Relaxed surfaces of TiCoIr6 (Fm-3m)

Miller indices refer to the conventional cell with roughly a = 7.6 Å. A slab's termination, or an adsorbate's site, needn't be the most stable one. Unless it was free, the lattice is the bulk crystal's, which may come from another functional.

A (111) slab (6 Co, 36 Ir and 6 Ti atoms), relaxed in r2SCAN with the first 16 atoms held:
48
Lattice="5.4075 0 0 0 9.3501 0 0 0 25.7286" pbc="T T F"
Ir 1.352 0.758 11.761
Ir 4.056 0.758 11.761
Ti 0 3.095 11.761
Ir 2.704 3.095 11.761
Ir 1.352 5.433 11.761
Ir 4.056 5.433 11.761
Ir 0 7.77 11.761
Ti 2.704 7.77 11.761
Ir 0 1.532 13.967
Co 2.704 1.532 13.967
Ir 1.352 3.869 13.967
Ir 4.056 3.869 13.967
Co 0 6.207 13.967
Ir 2.704 6.207 13.967
Ir 1.352 8.544 13.967
Ir 4.056 8.544 13.967
Ir 0 1.512 7.424
Ti 2.704 1.539 7.361
Ir 1.388 3.898 7.419
Ir 4.019 3.898 7.419
Ti 0 6.215 7.361
Ir 2.704 6.187 7.424
Ir 1.315 8.573 7.419
Ir 4.092 8.573 7.419
Ir 0 4.671 9.549
Ir 2.704 9.346 9.549
Ir 1.363 2.317 9.552
Ir 4.045 2.317 9.552
Co 2.704 4.661 9.566
Ir 1.341 6.993 9.552
Ir 4.066 6.993 9.552
Co 0 9.336 9.566
Ir 1.347 2.31 16.165
Ir 4.06 2.31 16.165
Ir 0 4.648 16.17
Ti 2.704 4.644 16.203
Ir 1.356 6.985 16.165
Ir 4.051 6.985 16.165
Ti 0 9.319 16.203
Ir 2.704 9.324 16.17
Co 0 3.064 18.242
Co 2.704 7.739 18.242
Ir 1.327 0.732 18.313
Ir 4.081 0.732 18.313
Ir 2.704 3.102 18.31
Ir 1.377 5.407 18.313
Ir 4.031 5.407 18.313
Ir 0 7.777 18.31

A (110) slab (4 Co, 24 Ir and 4 Ti atoms), relaxed in r2SCAN:
32
Lattice="5.4075 0 0 0 7.6278 0 0 0 25.515" pbc="T T F"
Ir 1.399 5.725 7.528
Ir 4.009 5.725 7.528
Ir 0 3.842 8.784
Ti 2.704 3.865 8.75
Ir 0 7.609 8.798
Co 2.704 7.563 8.846
Ir 1.352 1.907 9.941
Ir 4.055 1.907 9.941
Ir 1.355 5.721 10.109
Ir 4.052 5.721 10.109
Ti 0 0.04 11.407
Ir 2.704 0.006 11.448
Co 0 3.769 11.437
Ir 2.704 3.806 11.401
Ir 1.355 1.91 12.734
Ir 4.053 1.91 12.734
Ir 1.349 5.723 12.781
Ir 4.059 5.723 12.781
Ir 0 3.82 14.067
Ti 2.704 3.853 14.108
Ir 0 7.619 14.114
Co 2.704 7.582 14.078
Ir 1.348 1.907 15.406
Ir 4.059 1.907 15.406
Ir 1.351 5.72 15.573
Ir 4.056 5.72 15.573
Ir 2.704 0.028 16.731
Co 0 3.748 16.669
Ir 2.704 3.795 16.717
Ti 0 0.051 16.765
Ir 1.305 1.911 17.987
Ir 4.103 1.911 17.987

A (221) slab (10 Co, 60 Ir and 10 Ti atoms), relaxed in r2SCAN with the first 32 atoms held:
80
Lattice="5.4075 0 0 0 16.1856 0 0 0 26.8049" pbc="T T F"
Ir 0 8.074 11.173
Ti 2.704 8.074 11.173
Co 0 16.167 11.173
Ir 2.704 16.167 11.173
Ir 1.352 5.825 11.81
Ir 4.056 5.825 11.81
Ir 1.352 13.918 11.81
Ir 4.056 13.918 11.81
Ti 0 3.576 12.447
Ir 2.704 3.576 12.447
Ir 0 11.669 12.447
Co 2.704 11.669 12.447
Ir 1.352 1.327 13.084
Ir 4.056 1.327 13.084
Ir 1.352 9.42 13.084
Ir 4.056 9.42 13.084
Co 0 7.171 13.721
Ir 2.704 7.171 13.721
Ir 0 15.264 13.721
Ti 2.704 15.264 13.721
Ir 1.352 4.922 14.358
Ir 4.056 4.922 14.358
Ir 1.352 13.015 14.358
Ir 4.056 13.015 14.358
Ir 0 2.673 14.995
Co 2.704 2.673 14.995
Ti 0 10.766 14.995
Ir 2.704 10.766 14.995
Ir 1.352 0.424 15.632
Ir 4.056 0.424 15.632
Ir 1.352 8.517 15.632
Ir 4.056 8.517 15.632
Ti 0 5.307 7.468
Ir 2.704 5.312 7.499
Ir 0 13.402 7.512
Co 2.704 13.388 7.591
Ir 1.39 3.155 8.061
Ir 4.017 3.155 8.061
Ir 1.331 11.233 8.062
Ir 4.076 11.233 8.062
Ir 0 0.905 8.696
Ti 2.704 0.87 8.668
Ir 2.704 8.994 8.679
Co 0 9.003 8.758
Ir 1.352 6.775 9.19
Ir 4.055 6.775 9.19
Ir 1.343 14.867 9.206
Ir 4.065 14.867 9.206
Ir 0 4.508 9.889
Co 2.704 4.486 9.923
Ti 0 12.555 9.888
Ir 2.704 12.564 9.94
Ir 1.359 2.223 10.544
Ir 4.049 2.223 10.544
Ir 1.348 10.303 10.548
Ir 4.059 10.303 10.548
Co 0 14.38 16.242
Ir 0 6.271 16.253
Ti 2.704 6.282 16.281
Ir 2.704 14.337 16.269
Ir 1.353 4.003 16.874
Ir 4.055 4.003 16.874
Ir 1.358 12.093 16.885
Ir 4.05 12.093 16.885
Co 2.704 9.833 17.508
Ti 0 1.733 17.619
Ir 0 9.809 17.591
Ir 2.704 1.71 17.654
Ir 1.371 7.564 18.131
Ir 4.036 7.564 18.131
Ir 1.325 15.617 18.119
Ir 4.083 15.617 18.119
Co 0 5.351 18.655
Ir 2.704 5.391 18.732
Ir 0 13.445 18.751
Ti 2.704 13.403 18.777
Ir 1.298 3.204 19.328
Ir 4.109 3.204 19.328
Ir 1.408 11.241 19.32
Ir 4 11.241 19.32

A (221) slab (10 Co, 60 Ir and 10 Ti atoms), relaxed in r2SCAN with the first 28 atoms held:
80
Lattice="5.4075 0 0 0 16.1856 0 0 0 27.442" pbc="T T F"
Ir 0 6.286 11.81
Co 2.704 6.286 11.81
Ti 0 14.379 11.81
Ir 2.704 14.379 11.81
Ir 1.352 4.037 12.447
Ir 4.056 4.037 12.447
Ir 1.352 12.13 12.447
Ir 4.056 12.13 12.447
Co 0 1.788 13.084
Ir 2.704 1.788 13.084
Ir 0 9.881 13.084
Ti 2.704 9.881 13.084
Ir 1.352 7.632 13.721
Ir 4.056 7.632 13.721
Ir 1.352 15.725 13.721
Ir 4.056 15.725 13.721
Ti 0 5.383 14.358
Ir 2.704 5.383 14.358
Ir 0 13.476 14.358
Co 2.704 13.476 14.358
Ir 1.352 3.134 14.995
Ir 4.056 3.134 14.995
Ir 1.352 11.227 14.995
Ir 4.056 11.227 14.995
Ir 0 0.885 15.632
Ti 2.704 0.885 15.632
Co 0 8.978 15.632
Ir 2.704 8.978 15.632
Ir 1.41 13.873 7.485
Ir 3.998 13.873 7.485
Ti 2.704 11.707 8.034
Ir 2.704 3.53 8.141
Ir 0 11.675 8.06
Co 0 3.518 8.228
Ir 1.377 1.364 8.68
Ir 4.03 1.364 8.68
Ir 1.322 9.488 8.686
Ir 4.085 9.488 8.686
Ir 0 15.343 9.185
Ti 0 7.212 9.286
Ir 2.704 7.195 9.341
Co 2.704 15.279 9.303
Ir 1.359 4.987 9.848
Ir 4.048 4.987 9.848
Ir 1.355 13.038 9.917
Ir 4.053 13.038 9.917
Ti 2.704 2.674 10.522
Ir 2.704 10.8 10.54
Ir 0 2.676 10.568
Co 0 10.753 10.561
Ir 1.353 0.417 11.172
Ir 4.054 0.417 11.172
Ir 1.341 8.528 11.165
Ir 4.066 8.528 11.165
Ir 1.344 6.752 16.276
Ir 4.063 6.752 16.276
Ir 1.348 14.833 16.267
Ir 4.059 14.833 16.267
Ir 0 4.45 16.918
Co 2.704 4.478 16.88
Ti 0 12.598 16.914
Ir 2.704 12.577 16.875
Ir 1.348 10.314 17.514
Ir 4.06 10.314 17.514
Ir 1.351 2.178 17.61
Ir 4.057 2.178 17.61
Co 0 16.125 18.049
Ir 2.704 16.161 18.114
Ti 2.704 8.092 18.238
Ir 0 8.005 18.353
Ir 1.387 5.771 18.753
Ir 4.02 5.771 18.753
Ir 1.336 13.89 18.753
Ir 4.072 13.89 18.753
Ti 0 3.617 19.338
Ir 2.704 3.625 19.308
Co 2.704 11.68 19.285
Ir 0 11.717 19.363
Ir 1.408 9.544 19.973
Ir 4 9.544 19.973

A (211) slab (8 Co, 48 Ir and 8 Ti atoms, net moment 0.7 μB), relaxed in r2SCAN with the first 24 atoms held:
64
Lattice="5.4075 0 0 0 13.2343 0 0 0 26.3876" pbc="T T F"
Ir 1.352 6.589 11.246
Ir 4.056 6.589 11.246
Ir 1.352 13.206 11.246
Ir 4.056 13.206 11.246
Co 0 2.176 12.025
Ir 2.704 2.176 12.025
Ti 0 8.793 12.025
Ir 2.704 8.793 12.025
Ir 1.352 4.379 12.804
Ir 4.056 4.379 12.804
Ir 1.352 10.997 12.804
Ir 4.056 10.997 12.804
Ir 0 6.583 13.583
Co 2.704 6.583 13.583
Ir 0 13.2 13.583
Ti 2.704 13.2 13.583
Ir 1.352 2.17 14.363
Ir 4.056 2.17 14.363
Ir 1.352 8.787 14.363
Ir 4.056 8.787 14.363
Ti 0 4.374 15.142
Ir 2.704 4.374 15.142
Co 0 10.991 15.142
Ir 2.704 10.991 15.142
Ir 0 2.256 7.482
Ti 2.704 8.776 7.497
Ir 0 8.89 7.471
Co 2.704 2.233 7.617
Ir 1.366 4.415 8.224
Ir 4.041 4.415 8.224
Ir 1.396 10.995 8.222
Ir 4.011 10.995 8.222
Ti 0 0.021 8.816
Ir 2.704 6.55 8.831
Ir 2.704 13.168 8.858
Co 0 6.613 8.952
Ir 1.351 2.158 9.721
Ir 4.057 2.158 9.721
Ir 1.366 8.777 9.693
Ir 4.041 8.777 9.693
Ir 0 4.406 10.48
Ti 2.704 4.369 10.487
Ir 0 11.019 10.488
Co 2.704 10.991 10.523
Ir 1.356 6.574 15.883
Ir 4.051 6.574 15.883
Ir 1.34 13.183 15.911
Ir 4.068 13.183 15.911
Ir 0 2.168 16.677
Co 2.704 2.18 16.657
Ir 0 8.796 16.68
Ti 2.704 8.797 16.727
Ir 1.339 4.374 17.482
Ir 4.068 4.374 17.482
Ir 1.341 10.995 17.502
Ir 4.067 10.995 17.502
Co 0 6.552 18.086
Ir 2.704 0.019 18.173
Ir 2.704 6.591 18.171
Ti 0 13.211 18.21
Ir 1.352 2.099 18.897
Ir 4.056 2.099 18.897
Ir 1.341 8.678 18.891
Ir 4.066 8.678 18.891

A (311) slab (10 Co, 60 Ir and 10 Ti atoms), relaxed in r2SCAN with the first 32 atoms held:
80
Lattice="9.3501 0 0 -3.0954 10.3481 0 0 0 25.0735" pbc="T T F"
Ti 1.548 0.477 10.808
Ir 6.223 0.477 10.808
Ir 0.774 3.064 10.808
Ir 5.449 3.064 10.808
Ti 0 5.651 10.808
Ir 4.675 5.651 10.808
Ir -0.774 8.238 10.808
Ir 3.901 8.238 10.808
Ir 3.885 1.184 11.96
Ir 8.56 1.184 11.96
Co 3.111 3.771 11.96
Ir 7.786 3.771 11.96
Ir 2.338 6.358 11.96
Ir 7.013 6.358 11.96
Co 1.564 8.945 11.96
Ir 6.239 8.945 11.96
Ir 1.548 1.89 13.113
Ti 6.223 1.89 13.113
Ir 0.774 4.477 13.113
Ir 5.449 4.477 13.113
Ir 0 7.064 13.113
Ti 4.675 7.064 13.113
Ir -0.774 9.651 13.113
Ir 3.901 9.651 13.113
Ir 4.659 0.01 14.266
Co 9.334 0.01 14.266
Ir 3.885 2.597 14.266
Ir 8.56 2.597 14.266
Ir 3.111 5.184 14.266
Co 7.786 5.184 14.266
Ir 2.338 7.771 14.266
Ir 7.013 7.771 14.266
Ir 7.772 0.937 7.499
Ir 2.29 3.534 7.485
Ir 7.008 3.526 7.498
Ir 6.225 6.111 7.499
Ir 0.742 8.708 7.485
Ir 5.46 8.7 7.498
Co 3.088 0.926 7.618
Co 1.541 6.1 7.618
Ti 4.678 4.235 8.442
Ti 3.13 9.409 8.442
Ir 0.774 1.642 8.497
Ir 5.496 1.665 8.462
Ir -0.003 4.264 8.498
Ir -0.773 6.816 8.497
Ir 3.948 6.839 8.462
Ir -1.551 9.438 8.498
Ir 3.141 2.372 9.665
Co 7.811 2.364 9.706
Ir 2.378 4.947 9.681
Ir 7.028 4.947 9.674
Ir 1.594 7.546 9.665
Co 6.263 7.538 9.706
Ir 0.83 10.121 9.681
Ir 5.48 10.121 9.674
Ir 2.303 0.711 15.411
Ir 6.989 0.701 15.423
Ti 1.53 3.296 15.421
Ir 6.209 3.321 15.423
Ir 0.755 5.885 15.411
Ir 5.442 5.875 15.423
Ti -0.018 8.47 15.421
Ir 4.662 8.495 15.423
Co 4.667 1.417 16.515
Co 3.12 6.591 16.515
Ir -0.011 1.397 16.601
Ir -0.793 4.033 16.607
Ir 3.883 4.019 16.633
Ir -1.559 6.571 16.601
Ir -2.341 9.207 16.607
Ir 2.335 9.193 16.633
Ir 2.368 2.139 17.572
Ir 7.022 2.14 17.599
Ir 1.595 4.731 17.57
Ti 6.201 4.713 17.581
Ir 0.821 7.313 17.572
Ir 5.474 7.314 17.599
Ir 0.047 9.905 17.57
Ti 4.653 9.887 17.581
